Relaxed structures: Pbam PbZrO3(001) on I4/mcm KN3(001)

1 cell of PbZrO3(001) on 2 of KN3(001), with [100] along [010]; the film is strained by +3.0% and +2.6% in the plane and −1.7% along its normal. The learned potential PET-MAD placed the film on the substrate, for up to three pairs of terminations. DFT then relaxed up to 6 Å on each side of the interface, with the rest of the substrate held and the rest of the film rigid, and the same atoms of each slab alone.

The strained slab of Pbam PbZrO3(001) alone (72 O, 24 Pb and 24 Zr atoms), relaxed in r2SCAN+rVV10:
120
Lattice="6.0584 0 0 0 12.1168 0 0 0 35.84" pbc="T T F"
Pb 4.59 2.046 6.805
O 2.38 2.381 6.813
O 4.511 4.378 6.815
Pb 2.303 4.717 6.82
Pb 5.333 8.115 6.821
O 1.482 8.454 6.815
O 5.41 10.45 6.813
Pb 1.56 10.786 6.803
O 0.689 0.151 8.51
O 3.717 0.56 8.509
O 3.197 6.229 8.504
O 0.169 6.598 8.503
Zr 1.842 1.854 8.721
Zr 5.049 4.919 8.72
Zr 2.021 7.913 8.72
Zr 4.872 10.978 8.721
O 0.405 3.373 8.76
O 3.439 9.455 8.761
O 3.43 3.395 9.185
O 0.403 9.434 9.184
O 2.121 1.53 10.762
Pb 4.535 1.908 10.783
Pb 2.357 4.866 10.789
O 4.773 5.233 10.761
O 1.746 7.596 10.761
Pb 5.386 7.969 10.79
Pb 1.508 10.924 10.781
O 5.152 11.299 10.762
O 3.445 3.388 12.421
O 0.418 9.444 12.418
O 0.413 3.381 12.614
O 3.445 9.448 12.616
Zr 1.827 1.893 12.779
Zr 5.066 4.879 12.78
Zr 2.037 7.952 12.78
Zr 4.858 10.937 12.78
O 0.586 0.259 13.027
O 3.616 0.455 13.028
O 3.282 6.32 13.026
O 0.252 6.512 13.026
Pb 4.626 1.758 14.793
O 2.245 2.184 14.794
O 4.649 4.59 14.794
Pb 2.269 5.014 14.795
Pb 5.301 7.817 14.795
O 1.621 8.241 14.795
O 5.275 10.646 14.795
Pb 1.597 11.073 14.796
O 0.588 0.258 16.562
O 3.616 0.455 16.56
O 3.278 6.316 16.564
O 0.248 6.515 16.566
Zr 1.829 1.894 16.81
Zr 5.066 4.877 16.81
Zr 2.037 7.953 16.81
Zr 4.857 10.938 16.81
O 0.414 3.382 16.972
O 3.447 9.446 16.976
O 3.444 3.388 17.169
O 0.42 9.445 17.171
O 2.123 1.515 18.821
Pb 4.574 1.909 18.823
Pb 2.321 4.87 18.82
O 4.771 5.253 18.821
O 1.742 7.578 18.821
Pb 5.349 7.962 18.82
Pb 1.547 10.921 18.822
O 5.154 11.314 18.821
O 3.445 3.388 20.474
O 0.418 9.444 20.471
O 0.413 3.381 20.667
O 3.445 9.448 20.669
Zr 1.827 1.893 20.832
Zr 5.066 4.879 20.833
Zr 2.037 7.952 20.832
Zr 4.858 10.937 20.832
O 0.586 0.259 21.08
O 3.616 0.455 21.081
O 3.282 6.32 21.078
O 0.252 6.512 21.079
Pb 4.626 1.758 22.845
O 2.245 2.184 22.847
O 4.649 4.59 22.847
Pb 2.269 5.014 22.848
Pb 5.301 7.817 22.848
O 1.621 8.241 22.848
O 5.275 10.646 22.848
Pb 1.597 11.073 22.849
O 0.588 0.258 24.615
O 3.616 0.455 24.613
O 3.278 6.316 24.617
O 0.248 6.515 24.618
Zr 1.828 1.886 24.851
Zr 5.063 4.891 24.852
Zr 2.038 7.946 24.852
Zr 4.859 10.954 24.851
O 0.416 3.387 24.968
O 3.454 9.443 24.97
O 3.443 3.389 25.312
O 0.423 9.442 25.312
O 1.925 1.607 26.91
O 4.963 5.161 26.912
O 1.94 7.661 26.911
O 4.959 11.21 26.913
Pb 4.642 2.072 27.082
Pb 2.254 4.712 27.061
Pb 5.282 8.136 27.052
Pb 1.613 10.773 27.087
O 3.438 3.384 28.569
O 0.422 9.439 28.57
Zr 1.748 1.742 28.821
Zr 5.138 5.045 28.826
Zr 2.109 7.793 28.824
Zr 4.778 11.094 28.827
O 0.405 3.377 28.852
O 3.441 9.448 28.857
O 0.388 0.277 29.071
O 3.415 0.431 29.071
O 3.48 6.342 29.082
O 0.452 6.484 29.084
